Relaxed structures: amorphous SiO2/HfO2 with an oxide layer of 75% In and 25% Sc

Each slab has the added oxide between SiO2 below and HfO2 above. Learned potentials melted, quenched and relaxed it. DFT then relaxed only its middle, for up to 12 steps.

A slab (Hf24In6O108Sc2Si24), relaxed in r2SCAN:
164
Lattice="10.5 0 0 0 10.5 0 0 0 29" pbc="T T F"
O 4.412 6.795 5.254
O 7.144 5.593 5.355
O 6.762 8.245 5.394
O 9.366 8.758 5.402
O 7.743 0.365 5.588
O 1.712 7.989 5.584
O 9.973 4.476 5.837
O 1.966 5.513 5.79
Si 6.051 6.814 5.769
Si 2.872 6.86 5.975
Si 7.913 9.271 5.983
O 7.751 3.126 6.133
Si 8.308 4.665 6.159
Si 0.274 8.526 6.222
O 5.55 1.588 6.264
Si 7.18 1.645 6.463
Si 0.908 4.649 6.696
O 0.64 10.018 6.713
O 3.124 0.401 6.815
O 1.903 3.441 7.219
Si 4.538 0.977 7.382
O 5.881 6.712 7.381
O 10.245 7.582 7.422
O 8.402 5.485 7.556
O 3.268 7.054 7.553
O 7.734 9.245 7.631
Si 1.796 0.036 7.684
O 4.245 4.676 7.757
O 7.498 1.3 8.041
O 0.429 5.288 8.129
Si 4.544 6.226 8.139
Si 3.195 3.532 8.231
Si 9.655 6.299 8.207
O 5.365 10.351 8.232
O 4.045 2.17 8.34
O 1.057 1.199 8.579
Si 6.973 10.341 8.59
O 2.264 9.379 8.73
O 2.826 3.898 9.74
O 4.589 6.479 9.728
O 9.54 6.688 9.766
Si 0.365 1.294 10.046
O 8.068 4.27 10.03
O 9.333 1.803 10.11
O 7.289 10.056 10.143
Si 1.704 9.232 10.282
O 0.452 10.243 10.559
Si 8.257 2.862 10.733
O 1.287 7.716 10.706
O 6.847 2.026 10.806
O 0.864 5.043 10.853
Si 0.228 6.498 10.864
O 6.893 7.146 10.905
O 1.149 2.337 10.982
Si 1.875 3.79 11.026
Si 5.365 6.755 11.127
O 2.85 9.76 11.302
Si 6.836 0.519 11.364
In 7.798 5.494 11.658
O 5.304 0.137 11.766
O 4.592 7.966 11.903
O 5.43 5.412 12.092
Si 4.193 9.493 12.123
O 9.847 6.454 12.234
O 8.58 3.319 12.297
O 2.608 3.88 12.42
O 7.54 0.492 12.838
In 4.253 4.301 13.391
O 7.913 6.091 13.736
O 4.115 9.852 13.716
In 8.802 2.028 13.866
Si 9.521 6.509 13.856
Sc 5.766 0.712 14.119
O 5.271 2.604 14.055
O 9.795 8.024 14.255
O 0.157 2.396 14.582
O 10.188 5.418 14.799
O 4.116 7.109 14.895
O 1.099 9.91 14.95
In 2.862 8.772 14.991
O 2.765 4.785 15.235
O 7.406 1.59 15.326
O 5.232 4.944 15.354
Sc 6.98 6.09 15.508
Si 3.865 5.821 15.833
Hf 0.8 1.152 15.919
Hf 5.933 2.982 16.049
O 5.251 0.822 16.109
In 0.929 4.557 16.13
O 1.481 7.612 16.077
Hf 10.204 8.693 16.062
O 9.524 0.134 16.229
O 7.595 4.334 16.243
O 8.102 7.572 16.206
O 2.734 1.23 16.29
O 3.717 9.281 16.909
Si 3.914 0.414 16.975
O 0.66 2.791 17.317
O 4.614 3.197 17.437
O 3.706 6.21 17.404
In 7.924 0.724 17.466
O 1.004 5.941 17.788
O 6.335 6.12 17.781
O 1.232 9.539 17.786
O 6.95 2.512 17.985
Hf 2.278 7.747 17.99
O 6.645 9.617 17.951
Hf 7.601 7.802 18.141
O 9.348 8.747 18.168
Hf 7.704 4.502 18.294
O 4.167 0.717 18.577
O 8.675 6.256 18.905
O 9.441 0.922 18.959
O 9.391 3.936 19.113
Hf 0.309 2.503 19.311
Hf 5.149 2.645 19.29
O 3.876 7.906 19.345
Hf 4.879 6.013 19.356
Hf 0.102 9.764 19.387
Hf 0.032 5.769 19.467
Hf 5.261 9.613 19.461
O 4.016 4.327 19.677
O 6.475 4.338 19.848
O 1.045 7.728 19.769
O 1.332 0.832 19.921
O 6.427 7.846 19.893
O 6.235 0.822 20
O 1.242 4.219 19.954
O 0.011 2.552 21.535
O 0.009 6.051 21.535
O 0.009 9.551 21.535
O 5.257 2.553 21.559
O 5.256 6.052 21.558
O 5.256 9.552 21.559
O 2.539 2.545 21.744
O 7.784 2.554 21.743
O 2.538 6.047 21.742
O 7.783 6.052 21.743
O 2.538 9.548 21.745
O 7.781 9.553 21.745
Hf 1.424 0.797 22.023
Hf 6.668 0.803 22.04
Hf 1.424 4.296 22.02
Hf 6.668 4.302 22.041
Hf 1.423 7.798 22.02
Hf 6.668 7.801 22.041
Hf 4.004 2.546 23.142
Hf 9.261 2.551 23.123
Hf 4.003 6.046 23.14
Hf 9.261 6.05 23.122
Hf 4.004 9.546 23.142
Hf 9.26 9.551 23.123
O 0.051 0.801 23.491
O 5.299 0.8 23.515
O 0.054 4.298 23.491
O 5.299 4.3 23.516
O 0.053 7.802 23.49
O 5.299 7.798 23.515
O 2.856 0.796 23.563
O 8.113 0.804 23.558
O 2.856 4.296 23.558
O 8.114 4.303 23.559
O 2.856 7.796 23.558
O 8.114 7.801 23.557

A slab (Hf24In6O108Sc2Si24), relaxed in r2SCAN:
164
Lattice="10.5 0 0 0 10.5 0 0 0 29" pbc="T T F"
O 4.008 6.889 5.302
O 0.987 2.714 5.44
O 1.86 5.415 5.428
O 1.375 8.033 5.486
O 0.278 0.039 5.633
O 5.607 4.732 5.673
O 6.736 7.254 5.687
O 9.162 8.438 5.84
Si 2.464 6.873 5.899
O 5.872 1.86 6.023
Si 5.41 6.345 5.996
Si 0.933 4.253 6.062
Si 0.179 8.973 6.139
O 9.908 4.815 6.167
Si 1.073 1.298 6.292
O 6.916 9.828 6.286
O 2.594 0.757 6.513
Si 6.163 3.413 6.49
O 7.766 3.491 6.508
Si 7.649 8.38 6.478
Si 6.219 0.589 7.02
Si 8.824 4.387 7.308
O 2.664 7.051 7.519
O 1.383 4.031 7.591
O 5.21 6.527 7.595
O 4.829 0.07 7.716
O 0.377 8.959 7.738
O 0.527 1.597 7.822
Si 3.307 0.58 7.968
O 5.564 3.476 7.99
O 8.032 5.595 7.988
O 7.292 1.156 8.132
O 7.77 8.082 8.088
Si 3.836 6.4 8.446
O 9.531 3.603 8.548
O 3.392 2.081 8.591
Si 0.557 3.048 8.57
O 3.46 4.846 8.569
Si 4.21 3.451 8.854
O 2.446 10.055 8.93
Si 8.174 6.851 9.016
Si 10.293 8.877 9.252
O 9.229 10.135 9.271
Si 7.998 0.627 9.496
O 9.638 7.375 9.505
O 3.895 7.078 9.88
O 1.053 2.706 10.033
O 8.449 1.943 10.316
O 7.2 6.697 10.32
In 1.649 0.706 10.441
O 4.543 3.411 10.467
O 0.684 9.166 10.595
O 7.021 10.3 10.572
In 3.394 5.838 11.322
Si 9.136 2.558 11.618
O 9.472 4.106 11.552
O 3.077 1.427 11.682
Si 3.689 2.879 11.799
Si 6.865 6.695 11.906
O 10.403 1.569 12.047
O 0.175 6.317 12.013
Si 7.33 9.85 12.071
O 2.76 4.159 12.181
O 5.427 6.08 12.304
O 6.832 8.31 12.499
O 8.921 9.894 12.488
Si 9.586 5.33 12.618
In 0.986 8.04 12.586
O 8.091 6.045 12.721
O 2.875 7.206 12.828
O 8.139 2.356 12.891
Si 10.205 0.292 13.011
O 4.737 2.793 13.103
O 1.049 9.986 13.145
O 6.553 0.109 13.281
In 4.243 6.452 14.136
O 9.843 4.852 14.156
O 9.773 0.79 14.545
Hf 7.458 1.65 14.539
Si 4.549 3.152 14.646
O 10.399 7.882 14.677
Hf 6.417 8.969 14.707
O 3.893 4.585 15.035
O 4.527 9.403 15.003
O 5.909 7.055 15.123
O 6.12 3.131 15.2
O 3.854 2.012 15.575
Sc 9.519 6.211 15.552
O 7.61 10.396 15.599
Sc 10.426 2.468 15.731
Hf 9.637 9.364 15.716
O 1.474 3.498 15.776
O 8.129 7.985 15.799
O 2.906 6.906 15.862
O 8.449 2.722 15.962
O 1.401 9.776 16.175
Hf 3.219 8.775 16.329
Hf 2.334 5.016 16.606
O 8.042 5.4 16.739
Hf 7.025 3.782 17.031
O 0.395 5.673 16.977
Si 3.884 2.108 17.204
In 6.628 7.012 17.183
O 4.935 8.463 17.487
O 10.496 1.561 17.573
O 5.489 1.955 17.622
O 3.476 3.599 17.718
O 9.922 9.234 17.683
O 2.963 0.962 17.834
O 5.615 5.201 17.759
Hf 1.224 10.417 18.069
O 2.563 8.908 18.48
O 7.811 2.901 18.692
O 2.455 5.606 18.672
O 7.44 7.92 18.823
In 0.346 5.493 19.085
Hf 9.487 1.867 19.323
Hf 4.291 5.045 19.289
O 7.965 0.397 19.417
Hf 6.294 1.63 19.435
Hf 4.334 8.754 19.358
Hf 8.941 8.868 19.424
O 0.088 0.111 19.834
O 10.481 3.564 19.807
O 5.31 3.412 19.933
O 4.913 6.926 19.87
O 10.267 7.269 19.857
O 5.225 10.484 19.865
O 3.893 1.785 21.539
O 9.144 1.788 21.528
O 3.893 5.284 21.539
O 9.147 5.29 21.525
O 3.889 8.792 21.54
O 9.143 8.799 21.525
O 1.175 1.79 21.73
O 6.421 1.786 21.733
O 1.176 5.287 21.727
O 6.421 5.29 21.725
O 1.173 8.791 21.732
O 6.419 8.79 21.726
Hf 0.059 0.041 22.013
Hf 5.305 0.038 22.022
Hf 0.061 3.537 22.01
Hf 5.308 3.537 22.019
Hf 0.062 7.039 22.008
Hf 5.307 7.038 22.02
Hf 2.645 1.786 23.125
Hf 7.899 1.787 23.116
Hf 2.644 5.284 23.123
Hf 7.898 5.29 23.11
Hf 2.643 8.788 23.126
Hf 7.896 8.79 23.111
O 1.497 0.039 23.546
O 3.941 0.037 23.501
O 6.751 0.036 23.544
O 9.193 0.041 23.488
O 1.497 3.538 23.546
O 3.941 3.534 23.495
O 6.752 3.542 23.541
O 9.192 3.54 23.481
O 1.5 7.036 23.541
O 3.942 7.037 23.495
O 6.753 7.04 23.539
O 9.194 7.042 23.478

A slab (Hf24In6O108Sc2Si24), relaxed in r2SCAN:
164
Lattice="10.5 0 0 0 10.5 0 0 0 29" pbc="T T F"
O 7.545 0.778 5.263
O 10.329 0.141 5.379
O 1.851 8.677 5.491
O 4.796 1.503 5.607
O 2.401 5.958 5.709
O 2.276 0.732 5.757
O 6.737 3.185 5.775
Si 8.825 0.057 5.992
Si 6.364 1.635 6.02
O 4.416 7.71 5.992
O 8.548 8.969 5.987
Si 2.773 7.508 6.144
Si 1.202 10.078 6.084
O 6.147 5.694 6.187
O 2.776 3.269 6.267
Si 3.366 1.736 6.374
O 0.393 4.509 6.723
Si 2.027 4.667 6.677
Si 6.69 4.343 6.888
O 9.346 6.672 6.928
Si 5.548 6.995 6.949
Si 8.456 7.984 7.252
O 8.212 4.478 7.43
O 8.913 0.657 7.524
Si 9.656 5.201 7.539
O 6.854 7.806 7.46
O 6.475 1.238 7.602
O 2.497 7.604 7.744
O 0.888 9.844 7.675
O 3.584 1.217 7.889
O 5.593 3.934 8.03
O 2.55 5.073 8.165
O 4.798 6.534 8.309
Si 7.773 1.135 8.586
O 9.142 8.653 8.557
Si 3.217 6.475 8.655
Si 0.05 9.358 8.977
O 10.115 5.268 9.086
O 8.423 2.404 9.307
Si 3.679 1.377 9.478
O 7.297 10.455 9.609
Si 5.329 3.968 9.677
O 10.15 0.095 9.948
O 4.027 2.988 9.879
O 4.765 0.298 9.989
O 0.858 8.3 9.977
O 3.274 6.854 10.219
O 5.645 8.276 10.195
O 2.339 1.179 10.289
O 5.364 5.417 10.421
Si 6.003 9.857 10.387
O 6.407 3.194 10.599
Si 7.973 2.963 10.748
Si 10.277 4.884 10.652
Si 4.84 6.943 10.79
O 0.998 3.934 10.993
O 8.865 4.209 11.162
O 10.383 6.285 11.44
Si 0.551 7.739 11.467
Sc 2.265 2.593 11.621
O 8.091 1.735 11.827
In 9.91 0.258 11.946
O 6.351 10.117 11.961
O 10.01 8.699 12.311
O 4.799 7.154 12.365
O 1.718 7.682 12.643
O 1.033 1.331 12.743
Si 7.149 0.74 12.809
O 3.689 2.549 13.015
In 3.55 8.323 13.42
O 8.406 0.103 13.577
O 6.083 1.512 13.697
O 2.888 10.194 13.936
Si 1.617 0.686 14.149
Si 4.874 2.544 14.071
O 5.476 4.008 14.314
In 0.376 8.296 14.283
O 0.332 10.376 14.716
O 6.842 7.018 14.761
O 3.949 7.117 15.014
O 1.877 1.903 15.191
Hf 5.477 5.736 15.241
O 4.448 1.912 15.582
In 8.835 0.17 15.702
O 9.386 8.424 15.665
O 1.603 8.041 15.931
O 7.798 1.929 16.069
O 7.09 9.51 16.23
O 9.553 4.713 16.324
Si 2.966 1.989 16.382
Hf 7.724 7.55 16.411
Sc 5.451 0.102 16.576
O 6.939 5.367 16.754
Hf 8.061 3.577 17.042
O 4.522 5.777 17.034
Hf 3.299 7.46 16.959
O 4.715 8.891 17.213
O 3.032 0.632 17.265
O 2.783 3.307 17.268
In 0.276 8.691 17.508
O 9.769 0.06 17.641
O 1.992 6.135 17.924
O 9.335 7.124 17.869
In 0.103 5.133 17.966
O 6.768 7.388 18.279
O 5.883 0.38 18.433
O 9.396 3.041 18.412
O 6.336 3.501 18.445
O 2.17 8.695 18.472
Hf 5.74 5.561 18.685
Hf 2.447 0.229 19.216
O 1.222 1.937 19.217
O 4.317 7.195 19.243
Hf 5.664 8.886 19.171
Hf 9.703 1.25 19.318
Hf 2.605 3.41 19.282
O 3.856 1.863 19.651
Hf 5.966 1.996 19.668
O 1.06 4.745 19.831
Hf 2.16 6.919 19.785
Hf 8.674 7.321 19.798
O 4.135 4.678 19.868
O 7.592 5.586 19.89
O 0.256 7.252 19.865
O 7.639 9.107 19.901
O 0.565 10.174 19.941
O 7.805 1.434 19.969
O 4.059 9.806 20.003
O 2.37 3.245 21.53
O 5.871 3.245 21.527
O 9.373 3.247 21.525
O 2.363 8.496 21.522
O 5.872 8.495 21.522
O 9.382 8.497 21.522
O 2.37 0.523 21.717
O 5.871 0.52 21.718
O 9.373 0.523 21.714
O 2.369 5.771 21.718
O 5.87 5.77 21.719
O 9.371 5.773 21.714
Hf 0.619 4.654 22.01
Hf 4.118 4.656 22.012
Hf 7.621 4.657 22.009
Hf 0.621 9.904 22.008
Hf 4.118 9.909 22.006
Hf 7.624 9.908 22.004
Hf 2.37 1.989 23.112
Hf 5.872 1.992 23.109
Hf 9.373 1.99 23.108
Hf 2.368 7.243 23.107
Hf 5.871 7.242 23.106
Hf 9.373 7.242 23.105
O 0.621 0.839 23.535
O 4.12 0.843 23.533
O 7.622 0.843 23.532
O 0.617 3.282 23.484
O 4.121 3.285 23.485
O 7.623 3.284 23.48
O 0.618 6.091 23.534
O 4.119 6.096 23.534
O 7.621 6.095 23.533
O 0.621 8.534 23.485
O 4.117 8.536 23.474
O 7.623 8.535 23.474

A slab (Hf24In6O108Sc2Si24), relaxed in r2SCAN:
164
Lattice="10.5 0 0 0 10.5 0 0 0 29" pbc="T T F"
O 3.939 5.173 5.445
O 6.318 6.711 5.422
O 8.316 8.392 5.6
O 9.181 1.003 5.742
O 1.421 1.264 5.676
O 1.202 4.577 5.74
O 3.978 0.631 5.877
O 8.992 4.563 5.938
O 10.44 6.802 5.948
O 5.67 9.144 5.908
O 0.269 9.429 5.876
O 6.534 1.057 6.101
Si 5.37 5.598 6.113
Si 6.825 8.054 6.183
Si 0.126 0.5 6.259
O 6.305 4.277 6.27
Si 2.709 4.539 6.332
Si 9.786 8.22 6.307
Si 10.389 5.257 6.421
Si 2.78 1.459 6.545
Si 5.329 0.082 6.551
O 3.137 3.019 6.63
Si 7.97 1.132 6.823
Si 7.769 4.099 6.928
O 8.038 2.604 7.458
O 4.993 6.322 7.514
O 2.613 5.385 7.717
O 7.034 8.044 7.812
O 0.086 0.824 7.872
O 9.595 8.329 7.922
O 8.042 10.459 7.935
O 2.591 0.856 8.046
O 10.423 5.112 8.055
O 5.168 0.045 8.174
O 7.86 4.992 8.278
Si 8.206 8.943 8.501
Si 3.793 6.082 8.557
Si 1.27 0.757 8.973
O 3.195 7.565 9.012
Si 9.235 4.966 9.147
O 1.294 9.652 9.389
Si 4.992 0.208 9.766
O 4.297 5.289 9.842
Si 2.559 8.776 9.888
O 5.143 1.802 10.109
O 9.512 3.683 10.053
O 8.091 8.594 10.07
O 1.303 1.709 10.223
O 9.113 6.22 10.166
O 3.65 9.931 10.222
O 6.514 6.454 10.831
Si 7.99 7.155 10.847
O 6.071 10.058 10.81
O 7.709 2.2 11.035
Si 5.272 5.449 11.13
Si 6.119 2.405 11.282
O 2.042 8.044 11.259
O 1.724 3.952 11.431
Si 8.974 3.134 11.49
O 5.768 3.956 11.46
Si 1.309 2.424 11.695
O 10.228 2.331 12.163
O 10.193 9.168 12.179
O 4.299 6.001 12.317
In 2.235 5.555 12.444
O 8.364 7.433 12.406
Si 6.092 10.334 12.422
O 8.426 4.27 12.48
Si 1.111 8.441 12.54
O 5.856 1.476 12.617
O 2.327 1.667 12.72
O 7.559 9.88 12.96
Si 8.839 8.862 13.068
O 4.832 9.739 13.224
O 0.975 7 13.283
O 1.841 9.458 13.558
Hf 3.297 0.401 13.923
Hf 7.911 5.13 14.202
O 5.813 4.212 14.336
O 6.685 6.764 14.338
O 2.571 5.214 14.485
In 4.637 5.857 14.493
O 9.297 8.881 14.621
O 9.707 5.607 14.818
O 4.512 1.196 15.316
Hf 1.007 6.075 15.468
O 4.28 7.613 15.499
In 0.605 9.508 15.455
In 6.04 2.641 15.607
O 7.954 3.71 15.601
O 2.235 0.248 15.713
In 6.232 8.106 15.824
O 1.541 7.838 16.125
O 7.136 6.494 17.106
O 7.117 1.735 17.179
O 1.904 5.463 17.19
O 7.322 9.313 17.208
Hf 3.514 0.886 17.266
O 4.75 2.646 17.389
In 8.801 4.096 17.427
O 9.856 6.018 17.427
Sc 3.434 7.539 17.419
O 4.504 9.433 17.401
O 9.951 9.411 17.394
O 9.832 2.188 17.472
O 2.218 2.484 17.463
O 4.531 5.796 17.488
Hf 8.601 0.571 17.869
Hf 8.605 7.659 17.876
Sc 3.348 4.135 17.953
O 1.991 0.284 18.598
O 7.144 4.159 18.689
Hf 0.81 2.379 18.904
Hf 0.805 5.806 18.943
Hf 5.984 5.912 18.872
O 1.914 7.639 18.85
Hf 6.064 2.388 18.952
Hf 0.804 9.301 19.037
Hf 5.876 9.397 18.957
O 7.27 0.533 19.337
O 4.684 0.726 19.274
O 9.965 4.096 19.315
O 4.691 7.661 19.339
O 7.229 7.704 19.302
O 9.997 0.585 19.445
O 1.937 4.143 19.385
O 9.92 7.629 19.445
O 4.768 4.115 19.489
O 0.592 2.37 21.066
O 5.843 2.371 21.068
O 0.593 5.88 21.064
O 5.843 5.876 21.067
O 0.594 9.377 21.065
O 5.843 9.377 21.067
O 3.315 2.38 21.261
O 8.565 2.381 21.261
O 3.316 5.88 21.262
O 8.564 5.88 21.26
O 3.315 9.379 21.261
O 8.567 9.378 21.261
Hf 9.681 0.63 21.549
Hf 9.681 7.63 21.549
Hf 4.431 0.629 21.55
Hf 4.43 4.13 21.554
Hf 9.678 4.131 21.55
Hf 4.43 7.631 21.551
Hf 1.845 2.377 22.65
Hf 1.844 5.879 22.65
Hf 1.845 9.378 22.65
Hf 7.095 2.377 22.652
Hf 7.095 5.879 22.652
Hf 7.097 9.378 22.651
O 0.551 0.629 23.022
O 5.802 0.63 23.023
O 0.552 4.131 23.02
O 5.802 4.129 23.025
O 0.551 7.631 23.022
O 5.802 7.633 23.023
O 2.992 0.629 23.074
O 8.243 0.628 23.074
O 2.992 4.129 23.078
O 8.243 4.13 23.077
O 2.992 7.629 23.075
O 8.244 7.627 23.076

A slab (Hf24In6O108Sc2Si24), relaxed in r2SCAN:
164
Lattice="10.5 0 0 0 10.5 0 0 0 29" pbc="T T F"
O 1.486 5.811 5.244
O 1.448 0.438 5.537
O 2.027 2.975 5.5
O 0.643 8.482 5.6
O 9.312 0.175 5.918
O 3.98 1.221 5.915
O 10.128 4.132 5.997
Si 1.259 4.335 5.957
O 6.756 0.891 6.08
Si 2.407 1.551 6.233
Si 1.515 7.2 6.153
O 5.111 9.277 6.161
Si 0.287 9.986 6.16
O 3.102 7.544 6.367
Si 5.26 0.381 6.486
Si 8.188 0.898 6.893
Si 4.492 8.036 7.044
O 8.543 2.497 7.219
O 7.865 5.227 7.173
O 5.612 6.841 7.24
Si 9.067 4.085 7.252
O 1.867 4.511 7.46
O 0.76 6.857 7.559
O 0.387 9.993 7.783
O 2.063 1.444 7.864
Si 6.961 6.324 8.039
O 5.217 0.581 8.086
O 8.077 10.421 8.238
Si 0.943 5.465 8.38
O 10.018 4.666 8.503
O 7.754 7.709 8.472
O 4.125 8.691 8.501
Si 0.948 0.635 8.784
Si 7.738 9.157 9.192
Si 4.861 9.972 9.194
O 10.295 1.631 9.389
O 6.709 5.463 9.393
O 6.261 9.421 9.789
O 1.507 5.725 9.888
O 1.531 10.353 10.03
O 8.38 3.36 10.16
O 4.055 0.023 10.434
O 8.82 9.147 10.378
Si 9.408 2.184 10.645
Si 7.335 4.549 10.577
O 6.03 3.779 11.188
Si 2.639 10.463 11.169
O 8.454 1.047 11.354
Si 1.383 6.127 11.47
O 8.025 5.468 11.732
O 0.562 7.496 11.687
O 10.387 2.666 11.816
Si 8.715 9.95 11.787
O 2.54 1.29 12.053
O 2.857 6.306 12.182
O 2.387 9.228 12.161
O 0.605 5.029 12.325
In 4.488 5.017 12.48
O 10.185 9.809 12.496
O 5.781 6.61 12.561
O 7.502 9.418 12.639
Si 0.888 8.74 12.682
In 6.356 2.482 12.762
O 4.191 3.042 12.881
O 5.029 0.684 13.035
Si 0.187 3.669 13.049
Si 7.157 5.913 13.066
Si 3.667 1.554 13.196
O 6.677 4.471 13.771
O 1.525 3.172 13.895
O 9.475 3.776 14.079
O 7.879 6.735 14.238
In 3.133 7.348 14.217
O 1.209 8.397 14.223
In 6.323 9.834 14.191
O 7.218 1.483 14.311
O 2.93 1.131 14.621
O 4.147 5.392 14.585
O 0.2 1.014 14.792
Si 1.509 1.894 14.98
O 4.407 8.889 14.961
O 5.029 2.789 15.358
O 8.265 9.262 15.466
O 2.001 6.164 15.569
Si 6.355 1.923 15.654
Sc 5.817 4.667 15.675
In 9.074 4.114 16.015
Hf 2.773 4.402 15.988
O 5.895 0.391 16.123
Hf 8.451 7.254 16.104
Hf 10.048 10.143 16.067
O 9.999 6.047 16.175
O 1.641 2.738 16.342
O 7.249 3.052 16.428
Hf 3.704 9.907 16.651
O 7.193 5.702 16.806
O 1.639 10.483 16.888
O 4.336 4.679 17.123
O 10.298 8.387 17.081
O 8.933 0.676 17.281
Hf 1.183 6.88 17.272
O 2.876 8.12 17.483
Sc 7.03 9.954 17.701
O 3.76 1.109 17.852
O 1.897 4.937 17.877
O 7.918 8.152 17.872
O 9.08 4.368 18.029
O 5.141 9.208 17.968
O 6.635 1.121 18.709
Hf 1.71 0.827 18.77
Hf 7.253 4.913 18.846
O 0.299 2.339 19.088
Hf 3.838 4.811 19.101
O 5.309 6.329 19.061
O 0.207 6.668 19.064
Hf 8.966 1.327 19.229
O 5.561 3.615 19.178
Hf 4.129 7.992 19.226
Hf 9.446 8.307 19.206
O 0.134 10.14 19.203
Hf 4.906 1.733 19.357
In 0.15 4.501 19.353
O 3.037 2.911 19.699
O 8.14 9.925 19.726
O 2.96 9.958 19.736
O 8.082 3.059 19.805
O 8.114 6.418 19.773
O 2.845 6.499 19.758
O 9.43 1.235 21.344
O 9.432 4.732 21.347
O 9.435 8.229 21.348
O 4.183 1.225 21.355
O 4.187 4.728 21.353
O 4.188 8.22 21.358
O 1.657 1.22 21.54
O 6.903 1.235 21.547
O 1.657 4.72 21.541
O 1.661 8.219 21.546
O 6.905 4.737 21.552
O 6.905 8.232 21.551
Hf 2.773 2.972 21.833
Hf 8.018 2.985 21.832
Hf 2.775 6.468 21.836
Hf 8.02 6.484 21.836
Hf 2.773 9.971 21.838
Hf 8.018 9.984 21.831
Hf 0.183 1.223 22.927
Hf 5.435 1.23 22.941
Hf 0.184 4.721 22.931
Hf 5.434 4.73 22.943
Hf 0.185 8.221 22.932
Hf 5.436 8.228 22.945
O 4.14 2.98 23.31
O 9.391 2.98 23.304
O 4.137 6.472 23.318
O 9.389 6.479 23.309
O 4.137 9.977 23.317
O 9.387 9.984 23.302
O 1.332 2.969 23.354
O 6.583 2.982 23.363
O 1.33 6.468 23.355
O 6.582 6.484 23.369
O 1.328 9.97 23.355
O 6.58 9.982 23.36

A slab (Hf24In6O108Sc2Si24), relaxed in r2SCAN:
164
Lattice="10.5 0 0 0 10.5 0 0 0 29" pbc="T T F"
O 1.109 0.936 5.239
O 3.78 10.468 5.161
O 6.567 9.819 5.42
O 9.047 0.356 5.45
O 8.426 7.992 5.578
Si 2.573 0.771 5.92
Si 8.095 9.594 5.952
Si 10.237 1.318 6.074
O 10.096 2.97 6.085
O 6.473 6.124 6.076
Si 5.128 10.182 6.085
O 3.135 2.263 6.259
O 8.878 5.301 6.324
Si 7.968 6.648 6.434
O 5.051 3.951 6.604
O 5.435 1.147 6.767
Si 9.962 4.317 7.047
O 4.681 8.892 6.97
Si 4.541 2.48 7.055
Si 5.628 5.337 7.227
O 0.673 5.413 7.326
O 2.347 10.496 7.356
O 10.433 0.871 7.629
O 8.275 9.634 7.564
O 2.32 7.533 7.745
O 4.578 6.407 7.835
O 7.896 7.128 8.003
Si 3.906 7.888 7.984
Si 0.96 6.769 8.22
O 10.276 7.886 8.208
O 6.603 4.826 8.426
Si 1.273 0.52 8.46
O 9.624 3.639 8.494
Si 8.754 8.41 8.516
O 4.354 2.448 8.661
O 1.712 1.962 9.104
O 8.375 1.444 9.169
O 3.915 8.607 9.436
O 6.154 0.319 9.522
Si 9.056 2.804 9.723
O 1.51 9.961 9.688
Si 5.048 1.501 9.802
O 1.026 6.459 9.795
O 8.454 9.184 9.919
Si 7.699 0.234 10.031
Si 6.544 4.199 10.093
Si 3.045 9.67 10.311
O 3.869 0.566 10.426
O 8.071 3.847 10.427
Si 1.352 2.638 10.531
O 5.783 2.778 10.507
O 10.261 2.411 10.706
O 1.7 4.196 10.654
Si 1.055 5.596 11.154
O 6.124 5.152 11.378
O 7.943 0.491 11.576
O 2.787 8.999 11.741
O 2.111 1.913 11.762
O 10.184 5.532 11.966
O 2.161 6.349 12.12
In 9.601 10.009 12.262
Si 2.068 7.906 12.681
O 0.47 8.326 12.808
O 10.414 1.172 13.027
Si 6.454 5.088 13.007
Si 1.417 1.691 13.197
O 7.46 6.351 13.384
O 7.224 3.695 13.503
In 9.644 6.639 13.62
O 8.428 9.124 13.678
O 5.116 5.29 13.947
O 2.186 0.508 14.05
O 1.419 3.104 14.044
O 5.071 9.069 14.029
O 2.882 7.661 14.053
Sc 6.696 8.191 14.188
In 2.728 5.527 14.663
Si 7.569 2.92 14.905
O 0.722 6.024 15.01
O 7.712 1.286 15.091
Si 1.58 0.245 15.54
O 9.257 7.623 15.507
Sc 8.925 9.899 15.456
O 10.497 0.631 15.618
O 8.859 3.627 15.645
Hf 4.018 8.623 15.618
In 0.351 2.787 15.74
O 6.271 3.078 15.895
O 5.791 7.357 15.934
O 1.815 9.221 15.998
O 3.45 4.246 16.114
In 5.533 5.14 16.114
O 4.42 0.089 16.191
O 7.144 9.449 16.169
O 2.164 1.377 16.531
O 2.821 6.971 16.478
Hf 6.124 0.959 16.558
Hf 0.605 7.39 16.591
O 7.448 5.609 17.037
Hf 7.712 7.625 17.131
O 9.632 8.853 17.508
O 10.279 2.876 17.651
O 10.035 5.91 17.677
O 4.727 2.141 17.797
Hf 8.718 4.188 17.822
O 4.692 5.581 18.009
O 4.107 8.945 17.967
Hf 3.212 0.574 18.115
Hf 3.51 3.852 18.191
O 6.49 0.394 18.443
Hf 3.374 6.985 18.478
O 1.342 7.637 18.604
O 7.367 3.088 18.693
O 2.37 2.352 18.928
O 7.066 8.123 18.861
O 1.559 10.357 18.922
O 2.229 5.257 18.989
Hf 10.484 9.247 19.362
In 0.422 2.055 19.467
Hf 0.386 5.875 19.55
Hf 5.565 9.183 19.503
Hf 5.858 2.187 19.568
O 9.77 4.169 19.802
O 4.445 0.48 19.948
O 4.583 3.686 19.921
O 9.621 0.475 19.961
O 9.73 7.46 20.051
O 4.379 7.627 20.071
O 0.433 2.226 21.64
O 5.686 2.226 21.646
O 0.436 5.722 21.638
O 5.685 5.727 21.646
O 0.435 9.223 21.64
O 5.689 9.223 21.644
O 3.161 2.228 21.842
O 8.406 2.227 21.834
O 3.159 5.729 21.84
O 8.409 5.729 21.833
O 3.158 9.23 21.842
O 8.41 9.227 21.834
Hf 4.274 0.479 22.133
Hf 9.524 0.479 22.122
Hf 4.275 3.98 22.131
Hf 9.523 3.978 22.12
Hf 4.273 7.481 22.132
Hf 9.525 7.478 22.121
Hf 1.687 2.227 23.226
Hf 6.94 2.225 23.228
Hf 1.687 5.725 23.226
Hf 6.942 5.728 23.227
Hf 1.685 9.227 23.227
Hf 6.942 9.224 23.228
O 0.394 0.477 23.595
O 5.648 0.477 23.602
O 8.09 0.476 23.649
O 0.394 3.978 23.594
O 5.647 3.98 23.603
O 8.088 3.978 23.646
O 0.393 7.478 23.595
O 5.647 7.482 23.602
O 2.834 0.478 23.657
O 2.835 3.978 23.654
O 2.833 7.478 23.655
O 8.09 7.476 23.651
